Hg2AtBr3 (Cm)

This crystal was modelled from HgAt2 (Cmc21; itself a constructed crystal) by replacing 75% of the At by Br in an ordered pattern.

How was it computed?
Our DFT code relaxed the cell in r2SCAN+D3(BJ), with our DFT code's soft PAW datasets, plane waves to 620 eV, Gaussian smearing of 0.02 eV. That geometry also served for the hybrid HSE06+D3(BJ) (VASP).

Computing times, on virtual CPUs of a shared AMD EPYC server
Method | k-points | One run
r2SCAN+D3(BJ) (our DFT code) | 5×5×5 | 6 min on 2 CPUs
r2SCAN+D4 (VASP) | 5×5×5 | not given
TASK (VASP) | 5×5×5 | not given
HSE06+D3(BJ) (VASP) | 3×3×3 | not given
One run is the wall time to compute the 12-atom cell from scratch, at fixed geometry with those k-points, plus any analysis of its bands, orbitals and charges, which differs between methods.

Spin-orbit coupling is left out of the properties listed below, though the crystal holds Hg. The formation energy's elemental references include the Br2 molecule. Spin-orbit coupling splits the 6p bands of At by 2 eV or more, so the gaps, masses and densities of states of a method without it are rough.

What does the calculation predict?
Band gap (eV): r2SCAN+D3(BJ) gives 2.12, HSE06+D3(BJ) gives 2.72
Formation energy (eV/atom): r2SCAN+D3(BJ) gives −0.672
Volume per atom (Å³): r2SCAN+D3(BJ) gives 35.09

In r2SCAN+D3(BJ) the gap is indirect; the valence edge is mainly At p. rVV10 in our DFT code disagrees on the band gap, giving 1.18 eV.

What is known of its stability?
At 0 K, r2SCAN+D3(BJ) finds no imaginary vibration at the zone centre. Its r2SCAN+D3(BJ) energy of mixing from HgAt2 and HgBr2 in the Cmc21 structure is +3 meV/atom.

Where are the atoms?
The crystal is monoclinic, Cm (No. 8), with a = 26.974 Å, b = 4.587 Å, c = 7.048 Å, β = 105.1°. Its sites are Hg 2a (0.7501, 0, 0.591), 2a (0.2484, 0, 0.091), 2a (0.5012, 0, 0.657), 2a (0.9980, 0, 0.159); Br 2a (0.9348, 0, 0.828), 2a (0.4359, 0, 0.331), 2a (0.6839, 0, 0.782), 2a (0.1859, 0, 0.298), 2a (0.8115, 0, 0.378), 2a (0.0609, 0, 0.491); At 2a (0.3209, 0, 0.886), 2a (0.5716, 0, 0.011).